Relaxed point defects in SrIn2O4 (Pnma)

Each is one defect in a periodic cell, named by the atoms that it adds and removes. Nearby atoms may have rearranged, and its site needn't be the most stable one. Unless it was free, the lattice is the bulk crystal's, which may come from another functional.

Co in place of one In atom (CoIn23O48Sr12, atomic moments summing to 3.9 μB), loosely relaxed in r2SCAN:
84
Lattice="0 -9.8275 0 -9.8497 0 0 0 0 -11.5315" pbc="T T T"
O -8.661 -7.379 -11.274
O -8.652 -4.094 -11.302
O -8.66 -0.809 -11.273
O -5.72 -7.372 -10.67
O -5.722 -4.095 -10.673
O -5.72 -0.817 -10.67
In -0.787 -7.371 -10.277
In -0.793 -4.095 -10.322
In -0.787 -0.818 -10.277
In -4.241 -9.008 -10.237
In -4.241 -5.737 -10.246
In -4.24 -2.453 -10.246
Sr -7.446 -5.732 -9.771
Sr -7.445 -2.457 -9.771
Sr -7.45 -9.008 -9.682
O -2.873 -7.377 -9.599
O -2.886 -4.095 -9.618
O -2.873 -0.812 -9.599
O -0.213 -5.727 -9.036
O -0.213 -2.461 -9.037
O -0.153 -9.008 -8.87
O -5.157 -9.009 -8.268
O -5.164 -5.74 -8.273
O -5.163 -2.448 -8.273
O -7.817 -4.095 -7.69
O -7.86 -7.435 -7.641
O -7.859 -0.755 -7.641
Sr -2.486 -9.008 -7.496
Sr -2.52 -5.733 -7.526
Sr -2.519 -2.456 -7.526
Co -9.218 -9.008 -7.076
In -9.16 -5.766 -7.052
In -9.161 -2.423 -7.053
In -5.747 -7.38 -6.983
In -5.732 -4.094 -6.992
In -5.747 -0.809 -6.983
O -0.796 -7.374 -6.656
O -0.796 -0.813 -6.657
O -0.787 -4.095 -6.632
O -3.737 -7.365 -6.008
O -3.74 -4.094 -6.012
O -3.736 -0.823 -6.008
O -6.095 -9.009 -5.496
O -6.126 -5.733 -5.521
O -6.126 -2.455 -5.521
O -9.059 -9.008 -5.174
O -9.061 -5.737 -4.903
O -9.06 -2.451 -4.904
In -4.119 -9.008 -4.542
In -0.694 -7.367 -4.528
In -4.13 -5.733 -4.545
In -0.688 -4.094 -4.492
In -4.129 -2.455 -4.545
In -0.694 -0.822 -4.529
Sr -7.337 -7.376 -4.037
Sr -7.336 -4.094 -4.006
Sr -7.337 -0.813 -4.036
O -2.013 -9.009 -3.863
O -2.037 -5.735 -3.846
O -2.037 -2.453 -3.846
O -4.685 -7.37 -3.252
O -4.703 -4.094 -3.259
O -4.685 -0.818 -3.252
O -9.602 -7.403 -2.546
O -9.631 -4.095 -2.511
O -9.602 -0.786 -2.547
O -6.956 -9.008 -1.942
O -6.963 -5.739 -1.93
O -6.962 -2.45 -1.93
Sr -2.394 -7.374 -1.761
Sr -2.407 -4.095 -1.767
Sr -2.394 -0.816 -1.762
In -5.606 -7.375 -1.284
In -5.611 -4.094 -1.284
In -5.606 -0.814 -1.285
In -9.028 -9.009 -1.208
In -9.049 -5.741 -1.238
In -9.049 -2.448 -1.238
O -4.115 -9.008 -0.852
O -4.125 -5.733 -0.858
O -4.124 -2.455 -0.858
O -1.183 -5.744 -0.254
O -1.182 -2.445 -0.254
O -1.168 -9.009 -0.191

Co in place of one In atom (CoIn23O48Sr12, charge +2, atomic moments summing to 1.9 μB), loosely relaxed in r2SCAN:
84
Lattice="0 -9.8275 0 -9.8497 0 0 0 0 -11.5315" pbc="T T T"
O -8.687 -7.589 -11.481
O -8.687 -0.603 -11.484
O -8.638 -4.095 -11.311
O -5.756 -7.365 -10.661
O -5.716 -4.097 -10.665
O -5.757 -0.829 -10.662
In -0.79 -7.366 -10.325
In -0.764 -4.096 -10.315
In -0.79 -0.823 -10.323
In -4.278 -9.01 -10.232
In -4.229 -5.728 -10.247
In -4.23 -2.465 -10.247
Sr -7.456 -9.01 -9.79
O -2.867 -7.391 -9.675
Sr -7.418 -5.722 -9.739
Sr -7.419 -2.472 -9.738
O -2.867 -0.801 -9.675
O -2.846 -4.096 -9.632
O -0.212 -9.008 -9.086
O -0.144 -5.753 -9.072
O -0.144 -2.438 -9.072
O -5.122 -9.011 -8.259
O -5.121 -5.734 -8.27
O -5.122 -2.459 -8.269
O -7.808 -7.374 -7.698
O -7.801 -4.096 -7.664
O -7.809 -0.818 -7.698
Sr -2.527 -9.01 -7.531
Sr -2.517 -5.735 -7.519
Sr -2.517 -2.459 -7.518
In -9.155 -9.01 -7.067
In -5.721 -7.371 -6.986
In -9.147 -5.745 -7.034
In -5.701 -4.097 -6.975
In -9.148 -2.446 -7.034
In -5.722 -0.822 -6.986
O -0.785 -7.376 -6.653
O -0.787 -0.815 -6.654
O -0.759 -4.096 -6.621
O -3.726 -7.367 -5.985
O -3.707 -4.096 -5.975
O -3.726 -0.825 -5.986
O -6.126 -9.011 -5.527
O -6.12 -5.737 -5.519
O -6.119 -2.456 -5.518
O -9.076 -9.011 -4.912
O -9.086 -5.778 -4.848
O -9.085 -2.414 -4.848
In -4.139 -9.01 -4.547
In -0.702 -7.404 -4.503
In -4.133 -5.743 -4.522
In -0.702 -4.096 -4.472
In -4.133 -2.45 -4.521
In -0.704 -0.788 -4.504
Sr -7.328 -7.389 -4.012
Sr -7.33 -4.096 -4.018
Sr -7.328 -0.803 -4.011
O -2.046 -9.009 -3.829
O -2.016 -5.773 -3.794
O -2.016 -2.42 -3.794
O -4.76 -7.398 -3.236
O -4.69 -4.097 -3.241
O -4.76 -0.794 -3.237
O -9.633 -4.096 -2.502
O -9.548 -7.624 -2.375
O -9.556 -0.571 -2.374
O -6.982 -5.742 -1.928
O -6.979 -2.452 -1.93
O -7.189 -9.01 -1.786
Sr -2.443 -7.376 -1.769
Sr -2.442 -0.816 -1.769
Sr -2.413 -4.097 -1.742
In -5.647 -7.359 -1.258
In -5.616 -4.096 -1.277
In -9.036 -2.441 -1.252
In -5.647 -0.833 -1.259
Co -9.069 -9.01 -1.196
In -9.04 -5.752 -1.249
O -4.14 -5.743 -0.855
O -4.139 -2.449 -0.855
O -4.163 -9.01 -0.849
O -0.975 -9.01 -0.403
O -1.146 -5.77 -0.266
O -1.144 -2.419 -0.266

Co in place of one In atom (CoIn23O48Sr12, charge +4, atomic moments summing to 3.7 μB), loosely relaxed in r2SCAN:
84
Lattice="0 -9.8275 0 -9.8497 0 0 0 0 -11.5315" pbc="T T T"
O -8.677 -7.633 -11.507
O -8.677 -0.565 -11.503
O -8.619 -4.097 -11.308
O -5.756 -7.357 -10.655
O -5.722 -4.098 -10.656
O -5.758 -0.836 -10.662
In -0.795 -7.38 -10.319
In -0.751 -4.096 -10.304
In -4.221 -2.457 -10.253
In -0.795 -0.813 -10.321
In -4.277 -9.014 -10.238
In -4.227 -5.733 -10.249
Sr -7.447 -9.012 -9.759
O -2.874 -7.387 -9.687
Sr -7.423 -5.722 -9.711
O -2.841 -4.096 -9.665
Sr -7.419 -2.468 -9.715
O -2.869 -0.802 -9.687
O -0.192 -9.009 -9.085
O -0.135 -5.761 -9.082
O -0.131 -2.431 -9.083
O -5.126 -9.014 -8.26
O -5.115 -5.725 -8.272
O -5.111 -2.46 -8.27
O -7.804 -7.374 -7.674
O -7.798 -4.095 -7.655
O -7.805 -0.816 -7.676
Sr -2.527 -9.011 -7.542
Sr -2.51 -5.732 -7.521
Sr -2.506 -2.462 -7.523
In -9.16 -9.01 -7.063
In -5.716 -7.367 -6.987
In -9.149 -5.741 -7.027
In -5.707 -4.095 -6.967
In -9.148 -2.449 -7.027
In -5.724 -0.822 -6.984
O -0.785 -7.38 -6.663
O -0.788 -0.813 -6.663
O -0.758 -4.096 -6.625
O -3.723 -7.371 -5.981
O -3.714 -4.094 -5.961
O -3.73 -0.821 -5.987
O -6.116 -9.01 -5.531
O -6.111 -5.737 -5.524
O -6.112 -2.451 -5.524
O -9.099 -9.01 -4.889
O -9.101 -5.786 -4.838
O -9.099 -2.405 -4.838
In -4.133 -9.011 -4.545
In -0.733 -7.394 -4.524
In -4.128 -5.746 -4.524
In -0.709 -4.095 -4.475
In -4.13 -2.445 -4.518
In -0.73 -0.797 -4.523
Sr -7.333 -7.384 -4.025
Sr -7.347 -4.094 -4.029
Sr -7.328 -0.805 -4.019
O -2.046 -9.01 -3.827
O -2.025 -5.773 -3.789
O -2.024 -2.419 -3.791
O -4.772 -7.398 -3.241
O -4.703 -4.099 -3.239
O -4.758 -0.792 -3.238
O -9.632 -4.095 -2.5
O -9.548 -7.665 -2.353
O -9.546 -0.528 -2.351
O -6.989 -5.747 -1.921
O -6.986 -2.449 -1.925
O -7.178 -9.01 -1.812
Sr -2.452 -7.386 -1.768
Sr -2.456 -0.812 -1.768
Sr -2.399 -4.097 -1.749
In -5.662 -7.373 -1.257
In -9.025 -5.736 -1.252
In -5.625 -4.096 -1.276
In -5.653 -0.826 -1.261
Co -9.051 -9.01 -1.201
In -9.024 -2.455 -1.25
O -4.181 -9.007 -0.852
O -4.152 -5.74 -0.862
O -4.152 -2.463 -0.861
O -0.994 -9.01 -0.384
O -1.11 -5.783 -0.275
O -1.111 -2.412 -0.277

Co in place of one In atom (CoIn23O48Sr12, charge -1, atomic moments summing to 2.9 μB), loosely relaxed in r2SCAN:
84
Lattice="0 -9.8275 0 -9.8497 0 0 0 0 -11.5315" pbc="T T T"
O -8.655 -7.373 -11.284
O -8.653 -4.095 -11.3
O -8.655 -0.816 -11.284
O -5.727 -7.37 -10.671
O -5.721 -4.095 -10.675
O -5.728 -0.82 -10.672
In -0.789 -7.384 -10.282
In -0.798 -4.095 -10.319
In -0.789 -0.806 -10.281
In -4.255 -9.009 -10.233
In -4.24 -5.737 -10.247
In -4.24 -2.453 -10.248
Sr -7.448 -5.735 -9.763
Sr -7.447 -2.454 -9.763
Sr -7.494 -9.008 -9.648
O -2.888 -7.372 -9.611
O -2.888 -4.095 -9.624
O -2.888 -0.818 -9.611
O -0.208 -9.009 -8.967
O -0.221 -5.722 -9.041
O -0.221 -2.467 -9.041
O -5.147 -9.008 -8.266
O -5.139 -5.729 -8.271
O -5.139 -2.46 -8.271
O -7.813 -7.363 -7.691
O -7.81 -4.094 -7.689
O -7.811 -0.825 -7.691
Sr -2.442 -9.009 -7.504
Sr -2.511 -5.733 -7.526
Sr -2.511 -2.455 -7.526
Co -9.224 -9.007 -7.068
In -9.155 -5.774 -7.053
In -9.154 -2.413 -7.053
In -5.746 -7.373 -6.992
In -5.728 -4.094 -6.99
In -5.745 -0.815 -6.992
O -0.798 -7.348 -6.648
O -0.783 -4.094 -6.635
O -0.797 -0.84 -6.648
O -3.738 -7.366 -6.012
O -3.731 -4.094 -6.007
O -3.737 -0.822 -6.011
O -6.097 -9.008 -5.506
O -6.114 -5.728 -5.514
O -6.114 -2.461 -5.513
O -9.076 -9.008 -5
O -9.047 -5.724 -4.897
O -9.047 -2.465 -4.898
In -4.122 -9.008 -4.549
In -0.67 -7.39 -4.526
In -4.121 -5.736 -4.544
In -0.681 -4.094 -4.497
In -4.12 -2.452 -4.544
In -0.669 -0.799 -4.526
Sr -7.352 -7.385 -4.043
Sr -7.332 -4.094 -4.006
Sr -7.352 -0.803 -4.043
O -2.04 -9.009 -3.84
O -2.03 -5.737 -3.844
O -2.03 -2.452 -3.844
O -4.692 -7.37 -3.253
O -4.692 -4.094 -3.256
O -4.693 -0.818 -3.253
O -9.62 -7.382 -2.517
O -9.636 -4.095 -2.504
O -9.62 -0.808 -2.517
O -6.961 -9.008 -1.943
O -6.962 -5.733 -1.929
O -6.962 -2.456 -1.93
Sr -2.394 -7.373 -1.769
Sr -2.403 -4.095 -1.769
Sr -2.395 -0.817 -1.769
In -5.614 -7.374 -1.286
In -5.611 -4.095 -1.285
In -5.615 -0.815 -1.286
In -9.037 -9.009 -1.212
In -9.051 -5.739 -1.229
In -9.051 -2.451 -1.23
O -4.127 -9.008 -0.852
O -4.128 -5.732 -0.861
O -4.128 -2.457 -0.861
O -1.192 -5.74 -0.25
O -1.191 -2.45 -0.251
O -1.184 -9.009 -0.237

Co in place of one In atom (CoIn23O48Sr12, charge +1, atomic moments summing to 1 μB), loosely relaxed in r2SCAN:
84
Lattice="0 -9.8275 0 -9.8497 0 0 0 0 -11.5315" pbc="T T T"
O -8.693 -7.545 -11.458
O -8.693 -0.644 -11.459
O -8.643 -4.096 -11.313
O -5.742 -7.365 -10.657
O -5.717 -4.097 -10.662
O -5.742 -0.828 -10.657
In -0.779 -7.371 -10.335
In -0.772 -4.096 -10.321
In -0.779 -0.821 -10.335
In -4.271 -9.01 -10.231
In -4.228 -5.732 -10.248
In -4.229 -2.461 -10.248
Sr -7.468 -9.01 -9.829
Sr -7.43 -5.73 -9.762
Sr -7.43 -2.463 -9.761
O -2.863 -7.389 -9.666
O -2.864 -0.804 -9.666
O -2.856 -4.096 -9.618
O -0.226 -9.01 -9.066
O -0.159 -5.749 -9.062
O -0.159 -2.443 -9.063
O -5.12 -9.01 -8.257
O -5.125 -5.735 -8.269
O -5.125 -2.457 -8.269
O -7.81 -7.373 -7.709
O -7.802 -4.096 -7.673
O -7.81 -0.819 -7.708
Sr -2.516 -9.01 -7.529
Sr -2.513 -5.736 -7.521
Sr -2.514 -2.457 -7.52
In -9.157 -9.01 -7.07
In -5.727 -7.372 -6.987
In -9.149 -5.745 -7.036
In -5.705 -4.097 -6.978
In -9.15 -2.447 -7.036
In -5.727 -0.82 -6.986
O -0.786 -7.372 -6.635
O -0.765 -4.096 -6.622
O -0.787 -0.82 -6.634
O -3.73 -7.367 -5.993
O -3.709 -4.096 -5.983
O -3.73 -0.825 -5.993
O -6.127 -9.01 -5.523
O -6.12 -5.738 -5.518
O -6.12 -2.455 -5.518
O -9.06 -9.01 -4.924
O -9.072 -5.766 -4.859
O -9.072 -2.427 -4.86
In -4.137 -9.01 -4.546
In -0.679 -7.403 -4.475
In -4.131 -5.744 -4.524
In -0.697 -4.097 -4.473
In -4.131 -2.448 -4.524
In -0.679 -0.79 -4.475
Sr -7.336 -7.393 -3.984
Sr -7.326 -4.096 -4.009
Sr -7.337 -0.798 -3.982
O -2.048 -9.01 -3.837
O -2.019 -5.766 -3.804
O -2.018 -2.426 -3.803
O -4.752 -7.395 -3.24
O -4.684 -4.096 -3.247
O -4.752 -0.797 -3.24
O -9.631 -4.096 -2.505
O -9.56 -7.582 -2.4
O -9.562 -0.613 -2.403
O -6.97 -5.731 -1.931
O -6.97 -2.461 -1.93
O -7.172 -9.009 -1.774
Sr -2.423 -7.379 -1.764
Sr -2.422 -0.813 -1.765
Sr -2.413 -4.096 -1.745
In -5.655 -7.371 -1.261
In -9.045 -5.766 -1.255
In -5.614 -4.096 -1.278
In -9.045 -2.425 -1.256
In -5.655 -0.821 -1.261
Co -9.093 -9.009 -1.188
O -4.141 -5.744 -0.856
O -4.141 -2.448 -0.856
O -4.151 -9.01 -0.847
O -0.974 -9.01 -0.397
O -1.167 -5.752 -0.261
O -1.167 -2.441 -0.261

Co in place of one In atom (CoIn23O48Sr12, charge +3, atomic moments summing to 2.8 μB), loosely relaxed in r2SCAN:
84
Lattice="0 -9.8275 0 -9.8497 0 0 0 0 -11.5315" pbc="T T T"
O -8.682 -7.629 -11.499
O -8.68 -0.566 -11.497
O -8.633 -4.095 -11.308
O -5.767 -7.364 -10.664
O -5.715 -4.095 -10.666
O -5.767 -0.83 -10.664
In -0.8 -7.38 -10.318
In -0.752 -4.096 -10.304
In -4.231 -2.464 -10.25
In -0.8 -0.814 -10.321
In -4.28 -9.01 -10.235
In -4.232 -5.729 -10.25
Sr -7.443 -9.01 -9.76
O -2.871 -7.39 -9.679
Sr -7.408 -5.72 -9.72
O -2.835 -4.096 -9.656
Sr -7.409 -2.473 -9.722
O -2.871 -0.803 -9.68
O -0.195 -9.011 -9.085
O -0.133 -5.762 -9.084
O -0.132 -2.43 -9.083
O -5.124 -9.011 -8.263
O -5.117 -5.732 -8.271
O -5.115 -2.46 -8.27
O -7.807 -7.375 -7.682
O -7.799 -4.095 -7.659
O -7.807 -0.818 -7.683
Sr -2.535 -9.01 -7.535
Sr -2.522 -5.733 -7.518
Sr -2.52 -2.461 -7.519
In -9.155 -9.009 -7.064
In -5.715 -7.37 -6.987
In -9.147 -5.744 -7.034
In -5.698 -4.097 -6.971
In -9.146 -2.448 -7.032
In -5.717 -0.822 -6.985
O -0.785 -7.38 -6.663
O -0.787 -0.812 -6.662
O -0.756 -4.096 -6.625
O -3.722 -7.369 -5.979
O -3.705 -4.095 -5.967
O -3.722 -0.822 -5.982
O -6.129 -9.011 -5.531
O -6.119 -5.738 -5.522
O -6.118 -2.454 -5.522
O -9.097 -9.01 -4.891
O -9.099 -5.786 -4.841
O -9.098 -2.405 -4.841
In -4.145 -9.009 -4.546
In -0.731 -7.395 -4.523
In -4.136 -5.742 -4.519
In -0.709 -4.095 -4.474
In -4.136 -2.45 -4.519
In -0.728 -0.796 -4.52
Sr -7.322 -7.386 -4.025
Sr -7.334 -4.094 -4.029
Sr -7.322 -0.804 -4.023
O -2.044 -9.01 -3.825
O -2.02 -5.773 -3.788
O -2.02 -2.419 -3.789
O -4.765 -7.397 -3.238
O -4.705 -4.096 -3.238
O -4.761 -0.795 -3.237
O -9.632 -4.096 -2.502
O -9.546 -7.663 -2.355
O -9.546 -0.533 -2.352
O -6.993 -5.746 -1.925
O -6.991 -2.445 -1.928
O -7.178 -9.009 -1.808
Sr -2.456 -7.382 -1.768
Sr -2.454 -0.812 -1.769
Sr -2.414 -4.097 -1.747
In -5.646 -7.364 -1.26
In -5.614 -4.096 -1.273
In -5.648 -0.828 -1.261
Co -9.052 -9.009 -1.2
In -9.026 -5.735 -1.247
In -9.026 -2.456 -1.246
O -4.14 -5.746 -0.856
O -4.139 -2.448 -0.857
O -4.171 -9.011 -0.849
O -0.994 -9.011 -0.387
O -1.113 -5.786 -0.28
O -1.119 -2.408 -0.278

W in place of one In atom (In23O48Sr12W, charge +3), loosely relaxed in r2SCAN:
84
Lattice="0 -9.8275 0 -9.8497 0 0 0 0 -11.5315" pbc="T T T"
O -8.657 -7.588 -11.432
O -8.656 -0.605 -11.432
O -8.63 -4.095 -11.288
O -5.751 -7.368 -10.677
O -5.72 -4.096 -10.675
O -5.751 -0.825 -10.677
In -0.817 -7.351 -10.266
In -0.763 -4.096 -10.298
In -0.817 -0.841 -10.267
In -4.269 -9.011 -10.244
In -4.234 -5.723 -10.244
In -4.234 -2.468 -10.243
Sr -7.405 -9.01 -9.689
O -2.882 -7.385 -9.664
Sr -7.412 -5.725 -9.723
O -2.841 -4.096 -9.655
Sr -7.412 -2.468 -9.724
O -2.881 -0.807 -9.663
O -0.192 -9.01 -9.102
O -0.145 -5.741 -9.063
O -0.145 -2.451 -9.063
O -5.133 -9.011 -8.271
O -5.125 -5.731 -8.275
O -5.125 -2.46 -8.274
O -7.808 -7.374 -7.678
O -7.801 -4.096 -7.664
O -7.808 -0.817 -7.678
Sr -2.546 -9.01 -7.532
Sr -2.527 -5.727 -7.517
Sr -2.526 -2.466 -7.516
In -9.164 -9.01 -7.062
In -5.709 -7.367 -6.989
In -9.148 -5.736 -7.035
In -5.705 -4.096 -6.98
In -9.149 -2.455 -7.035
In -5.709 -0.825 -6.988
O -0.794 -7.377 -6.684
O -0.794 -0.813 -6.684
O -0.769 -4.097 -6.627
O -3.721 -7.368 -5.978
O -3.714 -4.096 -5.971
O -3.72 -0.824 -5.977
O -6.122 -9.01 -5.533
O -6.12 -5.734 -5.525
O -6.12 -2.458 -5.525
O -9.102 -9.01 -4.897
O -9.102 -5.78 -4.856
O -9.101 -2.411 -4.856
In -0.744 -7.388 -4.553
In -0.744 -0.803 -4.553
In -4.14 -9.01 -4.545
In -4.138 -5.736 -4.524
In -0.715 -4.096 -4.487
In -4.137 -2.456 -4.524
Sr -7.318 -7.366 -4.073
Sr -7.318 -0.825 -4.073
Sr -7.337 -4.096 -4.036
O -2.039 -9.01 -3.82
O -2.025 -5.769 -3.795
O -2.025 -2.423 -3.795
O -4.767 -7.393 -3.241
O -4.716 -4.096 -3.238
O -4.765 -0.799 -3.24
O -9.636 -4.096 -2.513
O -9.573 -7.616 -2.4
O -9.574 -0.579 -2.398
O -7.001 -5.765 -1.918
O -7 -2.428 -1.919
O -7.191 -9.011 -1.785
Sr -2.447 -7.37 -1.776
Sr -2.447 -0.823 -1.776
Sr -2.406 -4.097 -1.746
In -5.595 -7.333 -1.262
In -5.611 -4.097 -1.277
In -5.595 -0.861 -1.262
W -9.045 -9.009 -1.205
In -9.023 -5.688 -1.231
In -9.023 -2.501 -1.232
O -4.162 -9.011 -0.865
O -4.118 -5.731 -0.855
O -4.118 -2.462 -0.854
O -1.008 -9.011 -0.372
O -1.097 -5.801 -0.274
O -1.098 -2.393 -0.273

W in place of one In atom (In23O48Sr12W, charge +1, atomic moments summing to 1.9 μB), loosely relaxed in r2SCAN:
84
Lattice="0 -9.8275 0 -9.8497 0 0 0 0 -11.5315" pbc="T T T"
O -8.664 -7.477 -11.394
O -8.67 -0.778 -11.351
O -8.652 -4.113 -11.291
O -5.733 -7.373 -10.679
O -5.72 -4.098 -10.671
O -5.734 -0.823 -10.673
In -0.801 -7.358 -10.292
In -0.791 -4.104 -10.303
In -0.801 -0.849 -10.288
In -4.257 -9.013 -10.246
In -4.232 -5.732 -10.245
In -4.234 -2.465 -10.244
Sr -7.445 -9.02 -9.776
Sr -7.436 -5.744 -9.771
Sr -7.439 -2.463 -9.762
O -2.877 -7.387 -9.642
O -2.87 -4.102 -9.611
O -2.881 -0.812 -9.637
O -0.215 -9.005 -9.07
O -0.184 -5.741 -9.039
O -0.193 -2.468 -9.032
O -5.133 -9.01 -8.269
O -5.133 -5.736 -8.273
O -5.133 -2.456 -8.27
O -7.808 -7.373 -7.699
O -7.803 -4.095 -7.683
O -7.812 -0.819 -7.695
Sr -2.526 -9.007 -7.53
Sr -2.516 -5.731 -7.516
Sr -2.518 -2.459 -7.519
In -9.16 -9.007 -7.063
In -5.723 -7.371 -6.989
In -9.149 -5.733 -7.043
In -5.715 -4.096 -6.986
In -9.154 -2.455 -7.04
In -5.722 -0.819 -6.991
O -0.793 -0.813 -6.651
O -0.788 -7.373 -6.641
O -0.782 -4.092 -6.621
O -3.729 -7.368 -5.996
O -3.721 -4.092 -5.993
O -3.727 -0.819 -5.991
O -6.121 -9.01 -5.526
O -6.118 -5.732 -5.523
O -6.119 -2.454 -5.522
O -9.068 -9.017 -4.91
O -9.064 -5.742 -4.89
O -9.074 -2.423 -4.876
In -4.13 -9.007 -4.544
In -0.686 -7.376 -4.494
In -4.129 -5.733 -4.535
In -0.699 -4.091 -4.482
In -4.131 -2.452 -4.532
In -0.703 -0.799 -4.505
Sr -7.336 -7.371 -4.01
Sr -7.331 -4.092 -4.013
Sr -7.324 -0.814 -4.02
O -2.035 -9.01 -3.835
O -2.029 -5.747 -3.823
O -2.027 -2.427 -3.814
O -4.731 -7.382 -3.251
O -4.698 -4.092 -3.251
O -4.743 -0.803 -3.247
O -9.581 -7.439 -2.475
O -9.635 -4.089 -2.512
O -9.586 -0.695 -2.414
O -6.962 -5.731 -1.924
O -6.971 -2.447 -1.928
O -7.101 -8.993 -1.842
Sr -2.397 -7.374 -1.776
Sr -2.407 -4.1 -1.752
Sr -2.421 -0.825 -1.763
In -5.599 -7.347 -1.277
In -5.609 -4.094 -1.28
In -5.614 -0.836 -1.269
W -9.051 -9.03 -1.204
In -9.044 -5.726 -1.247
In -9.04 -2.484 -1.217
O -4.139 -9.011 -0.862
O -4.118 -5.734 -0.855
O -4.128 -2.457 -0.856
O -1.058 -9.016 -0.358
O -1.176 -2.456 -0.253
O -1.166 -5.767 -0.243

W in place of one In atom (In23O48Sr12W, charge +2, atomic moments summing to 0.9 μB), loosely relaxed in r2SCAN:
84
Lattice="0 -9.8275 0 -9.8497 0 0 0 0 -11.5315" pbc="T T T"
O -8.667 -7.487 -11.414
O -8.666 -0.702 -11.416
O -8.644 -4.096 -11.295
O -5.74 -7.367 -10.679
O -5.716 -4.095 -10.677
O -5.74 -0.823 -10.679
In -0.798 -7.343 -10.29
In -0.781 -4.096 -10.305
In -0.797 -0.848 -10.29
In -4.266 -9.009 -10.247
In -4.23 -5.724 -10.245
In -4.23 -2.465 -10.245
Sr -7.443 -9.008 -9.76
Sr -7.427 -5.728 -9.754
Sr -7.428 -2.461 -9.753
O -2.874 -7.387 -9.662
O -2.873 -0.803 -9.661
O -2.857 -4.095 -9.622
O -0.209 -9.009 -9.098
O -0.162 -2.457 -9.051
O -0.163 -5.734 -9.05
O -5.134 -9.009 -8.275
O -5.128 -5.733 -8.276
O -5.127 -2.455 -8.276
O -7.809 -7.375 -7.695
O -7.799 -4.094 -7.674
O -7.81 -0.814 -7.695
Sr -2.532 -9.008 -7.536
Sr -2.519 -5.73 -7.516
Sr -2.519 -2.46 -7.516
In -9.162 -9.009 -7.068
In -5.717 -7.369 -6.996
In -9.146 -5.736 -7.04
In -5.707 -4.095 -6.987
In -9.148 -2.453 -7.041
In -5.718 -0.82 -6.995
O -0.788 -7.377 -6.663
O -0.789 -0.811 -6.663
O -0.771 -4.095 -6.624
O -3.726 -7.369 -5.991
O -3.714 -4.094 -5.987
O -3.726 -0.82 -5.991
O -6.121 -9.009 -5.532
O -6.118 -5.734 -5.527
O -6.118 -2.455 -5.527
O -9.074 -9.009 -4.908
O -9.079 -5.764 -4.872
O -9.08 -2.424 -4.872
In -4.133 -9.009 -4.549
In -0.705 -7.388 -4.518
In -4.131 -5.736 -4.534
In -0.702 -4.095 -4.485
In -4.132 -2.453 -4.533
In -0.707 -0.8 -4.519
Sr -7.32 -7.366 -4.048
Sr -7.331 -4.094 -4.025
Sr -7.321 -0.822 -4.048
O -2.038 -9.009 -3.83
O -2.025 -5.763 -3.814
O -2.024 -2.427 -3.814
O -4.755 -7.391 -3.247
O -4.694 -4.095 -3.25
O -4.756 -0.799 -3.247
O -9.637 -4.096 -2.513
O -9.578 -7.526 -2.422
O -9.579 -0.663 -2.422
O -6.971 -5.745 -1.932
O -6.971 -2.445 -1.933
O -7.177 -9.01 -1.787
Sr -2.427 -7.365 -1.778
Sr -2.403 -4.095 -1.754
Sr -2.426 -0.825 -1.78
In -5.598 -7.331 -1.266
In -5.606 -4.096 -1.285
In -5.599 -0.861 -1.267
W -9.041 -9.009 -1.219
In -9.037 -5.708 -1.234
In -9.037 -2.484 -1.235
O -4.154 -9.01 -0.87
O -4.117 -5.731 -0.857
O -4.116 -2.46 -0.856
O -1 -9.01 -0.389
O -1.156 -5.767 -0.253
O -1.155 -2.423 -0.253

Ag in place of one In atom (AgIn23O48Sr12, charge -2), loosely relaxed in r2SCAN:
84
Lattice="0 -9.8275 0 -9.8497 0 0 0 0 -11.5315" pbc="T T T"
O -8.656 -7.368 -11.307
O -8.667 -4.095 -11.316
O -8.655 -0.82 -11.306
O -5.732 -7.364 -10.672
O -5.715 -4.096 -10.693
O -5.731 -0.826 -10.671
In -0.806 -7.378 -10.322
In -4.237 -5.737 -10.261
In -0.805 -4.095 -10.319
In -4.235 -2.453 -10.26
In -0.805 -0.809 -10.322
In -4.264 -9.008 -10.212
Sr -7.446 -5.721 -9.793
Sr -7.446 -2.47 -9.796
O -2.888 -4.095 -9.663
Sr -7.552 -9.009 -9.612
O -2.898 -7.367 -9.632
O -2.898 -0.821 -9.632
O -0.268 -9.008 -9.091
O -0.234 -5.726 -9.058
O -0.235 -2.462 -9.059
O -5.163 -9.009 -8.272
O -5.072 -5.698 -8.271
O -5.07 -2.493 -8.27
O -7.678 -7.159 -7.825
O -7.677 -1.031 -7.827
O -7.812 -4.095 -7.693
Sr -2.256 -9.007 -7.482
Sr -2.536 -5.715 -7.54
Sr -2.533 -2.473 -7.539
In -9.164 -5.777 -7.063
In -9.163 -2.409 -7.065
In -5.709 -7.355 -7.016
In -5.74 -4.095 -6.995
In -5.709 -0.836 -7.016
Ag -8.877 -9.005 -6.892
O -0.899 -7.188 -6.56
O -0.779 -4.094 -6.641
O -0.896 -0.995 -6.562
O -3.747 -7.371 -6.011
O -3.729 -4.095 -5.991
O -3.745 -0.817 -6.011
O -6.126 -9.01 -5.533
O -6.104 -5.724 -5.513
O -6.105 -2.465 -5.512
O -9.028 -5.718 -4.888
O -9.028 -2.47 -4.889
O -9.095 -9.008 -4.652
In -4.138 -9.009 -4.568
In -0.68 -7.374 -4.485
In -4.119 -5.737 -4.546
In -0.68 -4.095 -4.512
In -4.12 -2.452 -4.546
In -0.681 -0.814 -4.487
Sr -7.347 -7.377 -4.027
Sr -7.331 -4.094 -4.016
Sr -7.348 -0.811 -4.026
O -2.077 -9.009 -3.83
O -2.045 -5.717 -3.811
O -2.045 -2.472 -3.812
O -4.714 -7.373 -3.256
O -4.705 -4.095 -3.258
O -4.713 -0.816 -3.256
O -9.673 -7.345 -2.471
O -9.635 -4.094 -2.513
O -9.673 -0.845 -2.473
O -6.972 -9.008 -1.941
O -6.968 -5.733 -1.927
O -6.967 -2.457 -1.927
Sr -2.416 -7.372 -1.773
Sr -2.406 -4.095 -1.775
Sr -2.416 -0.817 -1.773
In -5.625 -7.378 -1.279
In -5.613 -4.096 -1.298
In -5.626 -0.81 -1.278
In -9.058 -9.01 -1.235
In -9.063 -5.729 -1.228
In -9.062 -2.458 -1.229
O -4.138 -5.733 -0.875
O -4.138 -2.455 -0.874
O -4.146 -9.009 -0.845
O -1.21 -9.009 -0.294
O -1.211 -5.727 -0.258
O -1.21 -2.461 -0.259
